Relaxed structures from a DFT study of these cases:
- Cl on S's site with added H near the interface of amorphous HfO2 on monolayer MoS2
- Cl on S's site near the interface of amorphous HfO2 on monolayer MoS2

They can include metastable forms and reference structures, such as a clean host or a free molecule. Learned potentials proposed many of the starting structures, and made any amorphous part.

A periodic cell (ClH9Hf46Mo16O96S31), relaxed in r2SCAN+rVV10:
199
Lattice="12.6898 0 0 0 10.9897 0 0 0 19.6023" pbc="T T T"
S 7.687 1.322 1.528
S 10.896 1.335 1.542
S 6.088 4.092 1.538
S 9.303 4.067 1.516
S 12.499 4.069 1.532
S 1.384 6.833 1.533
S 7.697 6.844 1.512
S 10.896 6.823 1.492
S 2.954 9.617 1.549
S 9.304 9.607 1.533
S 12.491 9.588 1.508
S 1.384 1.326 1.557
S 4.528 1.346 1.621
S 2.968 4.086 1.585
S 4.514 6.86 1.569
S 6.127 9.612 1.562
Mo 9.295 5.918 3.049
Mo 2.926 0.417 3.144
Mo 6.144 0.415 3.136
Mo 9.293 0.427 3.091
Mo 12.472 0.409 3.099
Mo 1.377 3.159 3.126
Mo 4.543 3.2 3.143
Mo 7.7 3.172 3.066
Mo 10.894 3.173 3.088
Mo 2.952 5.929 3.126
Mo 6.127 5.935 3.091
Mo 12.478 5.915 3.073
Mo 1.37 8.662 3.087
Mo 4.54 8.69 3.109
Mo 7.716 8.668 3.086
Mo 10.898 8.659 3.051
S 10.867 1.339 4.644
S 9.293 4.098 4.623
S 7.732 6.838 4.63
S 10.869 6.826 4.601
S 9.321 9.56 4.625
S 12.467 9.551 4.626
S 1.325 1.321 4.675
S 7.727 1.357 4.655
S 2.954 4.108 4.696
S 6.156 4.118 4.653
S 12.465 4.102 4.651
S 1.352 6.838 4.659
S 4.557 6.854 4.669
S 2.934 9.561 4.675
S 6.145 9.565 4.673
Cl 4.546 1.341 4.787
H 6.798 10.913 6.863
H 11.165 7.476 7.079
H 8.212 10.848 7.051
O 2.415 2.049 7.179
H 9.097 3.454 7.166
O 12.014 2.6 7.3
O 11.883 10.674 7.25
O 9.169 10.797 7.345
H 6.266 5.479 7.422
O 12.086 7.539 7.365
O 6.725 6.335 7.513
Hf 10.698 1.19 7.583
O 1.543 4.783 7.576
O 3.575 6.65 7.58
O 5.282 3.946 7.74
O 4.257 9.846 7.788
O 8.971 2.845 7.913
O 1.867 9.803 7.963
Hf 3.041 0.563 8.328
O 5.045 1.213 8.298
Hf 0.979 2.877 8.319
Hf 3.545 4.762 8.252
O 10.987 5.012 8.339
Hf 12.631 9.309 8.409
O 7.555 8.988 8.526
Hf 6.536 2.642 8.646
Hf 0.069 5.846 8.56
Hf 3.24 8.245 8.623
Hf 6.003 10.344 8.603
O 1.273 7.532 9.048
O 7.496 0.787 9.234
Hf 7.167 7.079 9.249
O 0.984 1.144 9.292
O 9.08 6.433 9.441
O 10.685 8.846 9.411
Hf 9.095 10.064 9.407
O 10.506 0.695 9.478
O 2.937 3.209 9.544
O 7.439 4.412 9.537
O 5.232 7.995 9.524
Hf 9.577 4.409 9.608
O 0.564 4.281 9.883
O 3.655 5.565 10.136
O 3.102 0.225 10.315
O 12.172 6.558 10.444
O 0.413 9.722 10.362
O 5.905 2.584 10.516
O 11.107 3.197 10.567
O 5.762 10.601 10.649
O 3.036 8.319 10.754
Hf 10.19 7.353 10.947
O 8.443 8.549 10.866
O 8.541 2.694 11.024
O 6.49 6.239 11.097
Hf 1.135 0.534 11.191
Hf 0.861 7.951 11.167
Hf 10.273 1.589 11.329
Hf 4.602 6.97 11.277
O 8.839 10.957 11.3
Hf 7.039 1.064 11.376
Hf 2.913 4.003 11.418
O 10.241 5.341 11.389
Hf 6.831 4.18 11.547
Hf 12.182 4.681 11.624
Hf 4.054 10.209 11.775
O 1.496 5.445 11.953
O 1.755 2.328 12.078
O 11.625 8.279 12.129
O 12.024 0.782 12.217
O 4.858 4.299 12.263
O 5.237 8.618 12.449
O 2.081 10.268 12.477
Hf 8.255 9.324 12.755
O 4.548 0.649 12.984
O 6.838 2.452 13.028
O 8.178 4.706 13.036
O 9.275 7.411 13
O 1.493 7.905 13.025
O 7.104 10.89 13.148
O 3.746 6.585 13.155
O 9.793 1.71 13.313
O 12.286 3.597 13.366
O 9.95 9.857 13.522
O 12.187 6.171 13.645
O 2.77 4.042 13.664
Hf 1.78 6.093 13.979
Hf 11.176 0.375 14.141
Hf 1.311 2.619 14.13
Hf 11.062 7.96 14.056
O 6.011 5.99 14.205
Hf 8.522 3.039 14.267
Hf 5.031 7.798 14.307
Hf 5.883 0.918 14.412
Hf 4.628 4.499 14.425
Hf 8.049 6.311 14.39
O 7.188 8.35 14.389
Hf 1.609 9.483 14.359
O 12.256 9.608 14.558
O 1.706 0.569 14.659
O 3.557 9.131 14.832
O 4.777 2.531 15.117
O 9.989 6.189 15.137
Hf 11.558 4.799 15.16
O 0.927 4.581 15.312
O 12.442 1.781 15.354
O 1.381 7.558 15.369
O 7.511 1.809 15.523
O 10.174 3.292 15.464
O 7.807 4.55 15.513
O 3.409 5.813 15.483
O 5.711 10.335 15.651
O 10.177 0.561 15.822
O 9.912 8.743 15.882
O 2.261 2.619 16.104
O 5.242 7.832 16.348
O 11.987 6.59 16.385
O 7.845 6.96 16.475
O 5.284 4.522 16.608
Hf 7.081 8.928 16.566
O 1.642 9.702 16.64
Hf 1.274 0.744 16.709
Hf 3.893 9.537 16.836
Hf 11.216 2.118 17.035
Hf 4.231 2.489 17.083
Hf 10.167 7.135 17.098
O 11.827 4.12 17.157
Hf 0.823 7.759 17.227
O 8.072 10.556 17.185
O 3.339 0.556 17.293
Hf 1.221 4.011 17.28
Hf 7.192 5.097 17.32
O 12.068 0.151 17.421
Hf 3.797 6.009 17.436
Hf 10.256 10.209 17.356
Hf 7.74 1.585 17.487
O 1.617 5.951 17.847
O 3.068 7.94 17.803
O 5.796 1.595 17.92
O 11.606 8.487 17.933
O 0.545 2.244 18.015
O 3.243 4.021 18.058
O 5.651 9.468 18.137
O 9.736 1.32 18.202
O 7.806 3.466 18.158
O 9.172 5.682 18.228
O 8.954 8.527 18.256
O 5.67 6.148 18.513
H 5.848 10.349 18.493
H 9.552 4.875 18.594
H 5.83 7.013 18.912
H 8.829 8.328 19.189

A periodic cell (ClH9Hf46Mo16O96S31), relaxed in r2SCAN+rVV10:
199
Lattice="12.6898 0 0 0 10.9897 0 0 0 19.6023" pbc="T T T"
S 7.84 1.338 1.518
S 11.076 1.346 1.506
S 9.46 4.065 1.516
S 12.68 4.075 1.522
S 1.571 6.836 1.542
S 7.854 6.839 1.519
S 11.069 6.813 1.478
S 9.478 9.596 1.505
S 12.682 9.585 1.492
S 1.573 1.334 1.552
S 4.708 1.362 1.646
S 3.155 4.099 1.606
S 6.255 4.097 1.565
S 4.69 6.877 1.61
S 3.146 9.619 1.57
S 6.29 9.621 1.585
Mo 9.468 0.437 3.04
Mo 9.464 5.919 3.044
Mo 11.082 8.656 3.027
Mo 12.646 0.414 3.075
Mo 1.55 3.165 3.126
Mo 7.868 3.166 3.091
Mo 11.066 3.174 3.07
Mo 6.299 5.936 3.115
Mo 12.652 5.916 3.067
Mo 1.548 8.668 3.092
Mo 7.89 8.668 3.084
Mo 3.102 0.425 3.154
Mo 6.33 0.435 3.154
Mo 4.72 3.211 3.177
Mo 3.125 5.937 3.152
Mo 4.716 8.7 3.153
S 11.032 1.337 4.615
S 9.475 4.097 4.625
S 12.629 4.101 4.642
S 7.916 6.843 4.639
S 11.043 6.83 4.583
S 9.509 9.571 4.578
S 12.636 9.563 4.611
S 1.484 1.325 4.668
S 7.928 1.355 4.661
S 3.112 4.112 4.717
S 6.335 4.117 4.69
S 1.511 6.846 4.669
S 4.73 6.854 4.704
S 3.098 9.575 4.695
S 6.343 9.578 4.696
Cl 4.721 1.352 4.811
H 6.912 2.229 6.59
H 9.09 10.132 6.689
H 11.162 7.449 7.049
O 2.424 2.046 7.212
H 9.144 3.372 7.193
O 11.855 10.654 7.233
O 12.054 2.586 7.283
O 9.129 10.833 7.348
H 6.208 5.487 7.402
O 12.071 7.535 7.363
O 6.644 6.352 7.504
Hf 10.714 1.218 7.601
O 1.512 4.796 7.578
O 3.55 6.689 7.586
O 5.191 3.972 7.765
O 4.232 9.826 7.808
O 9.156 2.828 7.997
O 1.831 9.796 7.968
Hf 3.008 0.536 8.339
O 5.032 1.116 8.306
Hf 0.988 2.885 8.336
Hf 3.489 4.809 8.272
O 10.962 5.037 8.337
Hf 12.58 9.305 8.413
Hf 6.462 2.624 8.496
O 7.495 9.011 8.454
Hf 0.038 5.851 8.573
Hf 3.184 8.258 8.646
Hf 5.905 10.25 8.84
O 1.229 7.541 9.071
O 7.428 0.688 9.231
Hf 7.133 7.086 9.226
O 0.954 1.143 9.297
O 9.026 6.434 9.422
O 10.625 8.846 9.391
Hf 9.03 10.086 9.403
O 10.466 0.691 9.48
O 7.424 4.357 9.477
O 2.904 3.236 9.564
Hf 9.546 4.397 9.588
O 5.222 8.109 9.565
O 0.534 4.291 9.899
O 3.58 5.618 10.148
O 3.068 0.199 10.34
O 0.358 9.731 10.365
O 5.881 2.549 10.507
O 12.123 6.571 10.452
O 11.075 3.197 10.573
O 2.992 8.321 10.784
O 8.362 8.56 10.833
O 5.696 10.593 10.771
Hf 10.134 7.359 10.931
O 8.51 2.684 11.039
O 6.424 6.216 11.024
Hf 1.08 0.543 11.198
Hf 0.804 7.964 11.186
Hf 10.242 1.589 11.337
Hf 4.558 6.98 11.304
O 8.813 10.955 11.307
Hf 7.02 1.1 11.377
Hf 2.854 4.025 11.427
O 10.192 5.349 11.38
Hf 6.771 4.155 11.487
Hf 12.129 4.692 11.633
Hf 3.953 10.196 11.858
O 1.435 5.461 11.97
O 1.707 2.334 12.085
O 11.559 8.288 12.127
O 11.98 0.783 12.232
O 4.802 4.315 12.246
O 5.185 8.617 12.477
O 1.982 10.261 12.496
Hf 8.189 9.332 12.747
O 6.776 2.457 13.028
O 8.103 4.71 13.012
O 9.205 7.419 12.975
O 1.431 7.909 13.046
O 4.43 0.624 13.076
O 7.048 10.904 13.149
O 3.688 6.59 13.151
O 9.745 1.711 13.319
O 12.236 3.605 13.372
O 9.88 9.859 13.53
O 2.718 4.047 13.673
O 12.127 6.181 13.653
Hf 1.724 6.097 13.991
Hf 1.254 2.621 14.138
Hf 10.987 7.965 14.053
Hf 11.113 0.375 14.156
O 5.954 5.996 14.192
Hf 8.462 3.05 14.254
Hf 4.972 7.792 14.334
Hf 5.832 0.915 14.425
Hf 4.58 4.498 14.417
Hf 7.99 6.31 14.372
O 7.132 8.353 14.391
Hf 1.536 9.479 14.391
O 12.184 9.601 14.571
O 1.636 0.565 14.673
O 3.494 9.132 14.841
O 4.729 2.54 15.12
O 9.931 6.205 15.125
Hf 11.499 4.808 15.168
O 0.872 4.588 15.321
O 12.381 1.79 15.359
O 1.318 7.556 15.39
O 7.463 1.82 15.522
O 10.115 3.305 15.462
O 7.749 4.556 15.499
O 3.371 5.836 15.476
O 5.659 10.333 15.666
O 10.116 0.569 15.832
O 9.836 8.754 15.891
O 2.203 2.623 16.108
O 11.921 6.591 16.403
O 5.193 7.833 16.366
O 7.789 6.956 16.468
O 5.229 4.53 16.601
Hf 7.037 8.929 16.577
Hf 1.217 0.749 16.721
O 1.581 9.704 16.656
Hf 3.843 9.544 16.849
Hf 11.159 2.124 17.041
Hf 4.177 2.498 17.082
Hf 10.098 7.144 17.099
O 11.77 4.123 17.163
Hf 0.757 7.761 17.244
O 8.016 10.566 17.19
O 3.287 0.561 17.297
Hf 1.163 4.016 17.29
Hf 7.139 5.1 17.312
O 12.01 0.155 17.423
Hf 3.745 6.017 17.436
Hf 10.194 10.217 17.372
Hf 7.691 1.594 17.486
O 3.015 7.944 17.81
O 5.745 1.612 17.916
O 1.558 5.957 17.852
O 11.53 8.496 17.942
O 0.488 2.247 18.023
O 7.771 3.475 18.147
O 3.188 4.031 18.054
O 9.685 1.319 18.212
O 9.114 5.691 18.232
O 5.599 9.467 18.152
O 8.865 8.528 18.256
O 5.617 6.137 18.514
H 5.801 10.344 18.516
H 9.492 4.885 18.603
H 5.776 6.997 18.924
H 8.727 8.317 19.184

A periodic cell (ClH9Hf46Mo16O96S31, charge +1, net moment 1 μB), relaxed in r2SCAN+rVV10:
199
Lattice="12.6898 0 0 0 10.9897 0 0 0 19.6023" pbc="T T T"
S 7.786 1.693 1.445
S 10.952 7.139 1.445
S 9.372 9.945 1.437
S 12.564 9.932 1.435
S 1.451 1.683 1.498
S 10.965 1.699 1.485
S 3.037 4.44 1.542
S 6.163 4.418 1.526
S 9.368 4.396 1.506
S 12.547 4.412 1.496
S 7.755 7.142 1.469
S 1.441 7.175 1.486
S 4.581 7.202 1.535
S 6.184 9.917 1.472
S 3.025 9.962 1.502
S 4.599 1.701 1.558
Mo 6.243 0.747 2.983
Mo 9.363 0.774 3.01
Mo 12.531 0.756 3.03
Mo 9.358 6.249 3.022
Mo 12.537 6.257 3.034
Mo 1.43 9.012 3.03
Mo 7.776 8.992 2.996
Mo 10.966 8.996 2.968
Mo 2.989 0.781 3.088
Mo 1.433 3.514 3.073
Mo 4.597 3.542 3.111
Mo 7.769 3.509 3.053
Mo 10.957 3.509 3.07
Mo 3.01 6.276 3.084
Mo 6.184 6.266 3.063
Mo 4.602 9.032 3.066
S 10.933 7.187 4.548
S 9.379 9.894 4.501
S 10.925 1.649 4.614
S 1.37 1.675 4.6
S 7.773 1.667 4.592
S 9.357 4.435 4.609
S 12.532 4.444 4.621
S 6.212 4.452 4.628
S 1.411 7.192 4.61
S 4.61 7.199 4.628
S 7.788 7.19 4.586
S 2.99 9.929 4.613
S 6.227 9.938 4.587
S 12.522 9.896 4.552
S 3.004 4.459 4.654
Cl 4.492 1.753 4.824
H 4.703 9.011 6.629
H 8.892 10.091 6.697
H 11.28 7.236 6.987
O 2.435 1.833 7.164
H 9.052 3.304 7.155
H 6.331 5.346 7.41
O 12.149 7.325 7.4
O 11.974 10.59 7.383
O 9.182 10.698 7.385
O 4.465 9.41 7.476
Hf 10.751 1.115 7.596
O 12.151 2.44 7.613
O 6.654 6.248 7.568
O 3.617 6.593 7.592
O 5.308 3.762 7.72
O 1.61 4.58 7.664
O 8.998 2.717 7.929
O 1.93 9.533 7.882
Hf 3.08 0.249 8.08
O 5.11 0.913 8.107
Hf 3.624 4.713 8.209
O 11.02 4.852 8.374
Hf 12.63 9.107 8.437
Hf 1.204 2.681 8.468
O 7.46 8.946 8.485
Hf 0.098 5.651 8.585
Hf 6.531 2.488 8.659
Hf 3.235 8.076 8.794
Hf 5.882 10.168 8.945
O 1.297 7.336 9.114
O 7.406 0.606 9.246
Hf 7.147 7.024 9.267
O 9.053 6.315 9.404
O 10.666 8.762 9.385
Hf 9.041 9.988 9.412
O 10.435 0.637 9.474
O 1.553 0.898 9.453
O 3.072 3.147 9.539
O 7.422 4.237 9.528
Hf 9.554 4.308 9.603
O 5.231 7.912 9.662
O 3.817 10.26 9.755
O 0.71 4.108 10.065
O 3.566 5.549 10.076
O 12.106 6.408 10.405
O 0.467 9.558 10.362
O 5.861 2.425 10.518
O 11.089 3.115 10.601
O 8.413 8.454 10.815
Hf 10.147 7.262 10.926
O 3.011 8.043 10.941
O 6.081 10.276 10.932
O 8.487 2.578 11.054
O 6.537 6.122 11.086
Hf 0.846 7.717 11.215
Hf 1.016 0.369 11.314
Hf 10.216 1.509 11.345
Hf 2.697 3.97 11.334
O 8.819 10.869 11.314
O 10.17 5.249 11.4
Hf 4.6 6.666 11.416
Hf 7.029 1.003 11.507
Hf 6.784 4.082 11.539
Hf 12.098 4.608 11.681
Hf 4.156 9.899 11.73
O 1.407 5.537 11.961
O 1.697 2.209 12.059
O 4.765 4.423 12.148
O 11.588 8.149 12.103
O 11.944 0.647 12.215
O 2.208 10.263 12.399
O 5.27 8.404 12.493
Hf 8.164 9.245 12.737
O 4.698 0.478 12.816
O 8.121 4.625 13.037
O 9.203 7.342 12.976
O 6.732 2.444 13.055
O 1.419 7.901 13.08
O 9.749 1.655 13.323
O 3.674 6.51 13.282
O 7.241 10.912 13.32
O 12.244 3.516 13.375
O 9.886 9.752 13.501
O 2.685 3.99 13.591
O 12.124 6.094 13.663
Hf 1.702 6.05 14.031
Hf 10.987 7.907 14.045
Hf 1.261 2.553 14.139
Hf 11.07 0.286 14.185
O 5.956 5.905 14.203
Hf 8.456 2.977 14.299
Hf 5.808 0.833 14.431
Hf 4.533 4.45 14.419
Hf 8.002 6.242 14.391
Hf 4.998 7.72 14.393
O 7.143 8.277 14.415
Hf 1.572 9.43 14.391
O 12.207 9.549 14.525
O 1.662 0.506 14.62
O 3.51 9.058 14.845
O 4.667 2.451 15.065
O 9.944 6.157 15.137
Hf 11.493 4.745 15.203
O 12.381 1.691 15.347
O 0.862 4.512 15.321
O 1.315 7.502 15.409
O 7.416 1.766 15.543
O 10.121 3.23 15.474
O 7.777 4.5 15.52
O 3.307 5.68 15.536
O 5.637 10.233 15.645
O 10.086 0.498 15.842
O 9.881 8.698 15.897
O 2.193 2.556 16.092
O 11.935 6.501 16.441
O 5.183 7.736 16.406
O 7.792 6.9 16.483
O 5.229 4.435 16.579
Hf 7.033 8.863 16.605
O 1.58 9.645 16.629
Hf 1.211 0.685 16.705
Hf 3.833 9.475 16.865
Hf 11.159 2.048 17.048
Hf 4.177 2.431 17.067
Hf 10.115 7.09 17.115
O 11.773 4.042 17.175
O 8.009 10.497 17.191
O 3.28 0.493 17.271
Hf 1.166 3.944 17.297
Hf 7.136 5.035 17.328
Hf 0.762 7.691 17.276
O 12.008 0.081 17.406
Hf 10.191 10.152 17.405
Hf 7.679 1.526 17.507
Hf 3.729 5.933 17.474
O 2.991 7.874 17.812
O 5.731 1.53 17.902
O 1.559 5.878 17.885
O 0.49 2.166 18.008
O 11.553 8.434 17.955
O 7.764 3.407 18.15
O 3.185 3.936 18.06
O 5.585 9.416 18.142
O 9.688 1.243 18.211
O 9.111 5.627 18.213
O 8.892 8.477 18.27
O 5.596 6.025 18.527
H 5.779 10.288 18.52
H 9.492 4.844 18.628
H 5.753 6.83 19.038
H 8.732 8.248 19.192

A periodic cell (ClH9Hf46Mo16O96S31, charge +1, net moment 1 μB), relaxed in r2SCAN+rVV10:
199
Lattice="12.6898 0 0 0 10.9897 0 0 0 19.6023" pbc="T T T"
S 1.34 1.518 1.479
S 7.691 1.5 1.504
S 10.889 1.519 1.515
S 6.105 4.249 1.521
S 9.308 4.227 1.514
S 12.486 4.235 1.51
S 1.381 6.978 1.491
S 4.526 7.02 1.539
S 7.702 7.001 1.485
S 10.894 6.974 1.462
S 2.965 9.726 1.461
S 6.128 9.788 1.538
S 9.306 9.779 1.485
S 12.493 9.754 1.455
S 4.531 1.516 1.573
S 2.97 4.251 1.555
Mo 2.888 0.556 2.988
Mo 12.468 0.58 3.049
Mo 9.298 6.084 3.032
Mo 12.477 6.078 3.046
Mo 1.379 8.818 3.025
Mo 7.717 8.835 3.045
Mo 10.907 8.821 3
Mo 6.152 0.599 3.107
Mo 9.299 0.601 3.055
Mo 1.373 3.332 3.09
Mo 7.709 3.338 3.064
Mo 10.895 3.338 3.084
Mo 4.553 3.367 3.114
Mo 2.957 6.091 3.091
Mo 6.131 6.096 3.066
Mo 4.548 8.85 3.077
S 1.36 1.473 4.603
S 7.744 1.519 4.636
S 10.877 1.486 4.633
S 6.156 4.291 4.634
S 9.298 4.269 4.62
S 12.477 4.269 4.632
S 1.36 7.011 4.618
S 4.555 7.02 4.633
S 7.731 7.012 4.6
S 10.876 7.003 4.568
S 6.151 9.736 4.64
S 9.329 9.718 4.553
S 12.485 9.714 4.561
S 2.939 9.759 4.603
S 2.955 4.27 4.66
Cl 4.648 1.575 4.823
H 9.014 10.144 6.683
H 11.191 7.234 7.034
H 4.947 1.365 7.176
H 9.109 3.412 7.185
O 2.563 1.87 7.306
O 11.899 10.581 7.306
O 12.133 2.526 7.36
H 6.339 5.42 7.356
O 12.074 7.376 7.4
O 9.153 10.798 7.379
O 6.757 6.279 7.525
Hf 10.78 1.152 7.567
O 1.649 4.682 7.627
O 3.696 6.536 7.6
O 5.614 1.066 7.808
O 5.398 3.786 7.819
O 8.996 2.818 7.949
O 1.781 9.532 7.852
O 4.218 9.832 7.937
Hf 2.715 0.232 8.348
Hf 3.664 4.66 8.295
O 11.024 4.909 8.35
Hf 1.104 2.816 8.373
Hf 12.525 9.136 8.432
O 7.567 8.93 8.479
Hf 0.12 5.722 8.584
Hf 3.252 8.093 8.631
Hf 6.812 2.653 8.677
Hf 6 10.146 8.789
O 1.324 7.373 9.079
O 7.487 0.627 9.281
O 0.947 1.008 9.282
Hf 7.223 6.96 9.273
O 9.16 6.427 9.426
O 10.676 8.815 9.432
Hf 9.077 10.046 9.427
O 10.467 0.684 9.46
O 5.307 8.015 9.535
O 2.976 3.175 9.599
Hf 9.64 4.396 9.649
O 7.501 4.471 9.563
O 0.582 4.178 9.927
O 3.728 5.523 10.153
O 3.104 0.139 10.304
O 0.466 9.613 10.336
O 12.169 6.5 10.433
O 5.959 2.524 10.457
O 11.11 3.167 10.627
O 5.718 10.559 10.694
O 3.063 8.247 10.751
O 8.521 2.621 10.934
O 8.427 8.512 10.863
Hf 10.207 7.327 10.982
O 6.507 6.198 11.124
Hf 1.109 0.468 11.229
Hf 0.889 7.848 11.187
Hf 10.277 1.542 11.334
Hf 4.629 6.945 11.313
O 8.847 10.91 11.332
Hf 7.047 1.018 11.414
O 10.254 5.317 11.424
Hf 2.927 3.971 11.457
Hf 6.831 4.13 11.576
Hf 12.195 4.645 11.674
Hf 4.013 10.162 11.843
O 1.509 5.434 11.95
O 1.767 2.261 12.084
O 11.655 8.224 12.141
O 12.011 0.705 12.201
O 4.875 4.213 12.281
O 5.227 8.594 12.476
O 2.059 10.223 12.495
Hf 8.255 9.271 12.777
O 4.563 0.625 12.985
O 6.864 2.405 13.015
O 8.19 4.647 13.033
O 9.284 7.369 13.003
O 1.523 7.864 13.044
O 3.763 6.524 13.142
O 7.1 10.837 13.165
O 9.793 1.676 13.303
O 12.309 3.541 13.382
O 9.955 9.803 13.529
O 12.2 6.114 13.643
O 2.772 4.002 13.675
Hf 1.79 6.052 14.004
Hf 11.066 7.913 14.084
Hf 11.166 0.331 14.162
Hf 1.326 2.564 14.156
O 6.019 5.934 14.193
Hf 8.53 2.995 14.299
Hf 5.034 7.74 14.339
Hf 5.888 0.863 14.447
Hf 8.054 6.263 14.4
O 7.186 8.294 14.395
Hf 1.602 9.427 14.399
Hf 4.636 4.451 14.455
O 12.252 9.568 14.565
O 1.712 0.516 14.672
O 3.56 9.086 14.836
O 4.775 2.475 15.124
O 9.996 6.139 15.136
Hf 11.566 4.754 15.182
O 0.937 4.54 15.331
O 12.441 1.73 15.355
O 1.37 7.511 15.386
O 7.509 1.758 15.529
O 10.183 3.244 15.469
O 7.802 4.506 15.512
O 3.429 5.802 15.478
O 5.706 10.28 15.662
O 10.167 0.515 15.824
O 9.919 8.69 15.885
O 2.258 2.57 16.114
O 11.986 6.552 16.384
O 5.245 7.779 16.361
O 7.85 6.907 16.473
O 5.282 4.478 16.596
Hf 7.086 8.87 16.599
O 1.638 9.651 16.648
Hf 1.273 0.695 16.726
Hf 3.897 9.492 16.854
Hf 11.219 2.069 17.05
Hf 4.229 2.436 17.098
Hf 10.167 7.09 17.113
O 11.826 4.077 17.165
O 8.073 10.508 17.169
O 3.338 0.506 17.3
Hf 1.22 3.964 17.301
Hf 7.196 5.049 17.334
Hf 0.82 7.712 17.256
O 12.065 0.097 17.412
Hf 10.252 10.163 17.375
Hf 7.741 1.531 17.507
Hf 3.797 5.967 17.452
O 3.065 7.892 17.801
O 5.797 1.546 17.914
O 1.616 5.905 17.852
O 11.599 8.438 17.944
O 0.53 2.192 18.012
O 7.826 3.415 18.141
O 3.244 3.976 18.052
O 5.654 9.404 18.145
O 9.741 1.251 18.203
O 9.161 5.639 18.226
O 8.937 8.484 18.253
O 5.666 6.076 18.509
H 9.538 4.856 18.643
H 5.85 10.263 18.55
H 5.824 6.881 19.018
H 8.794 8.283 19.184
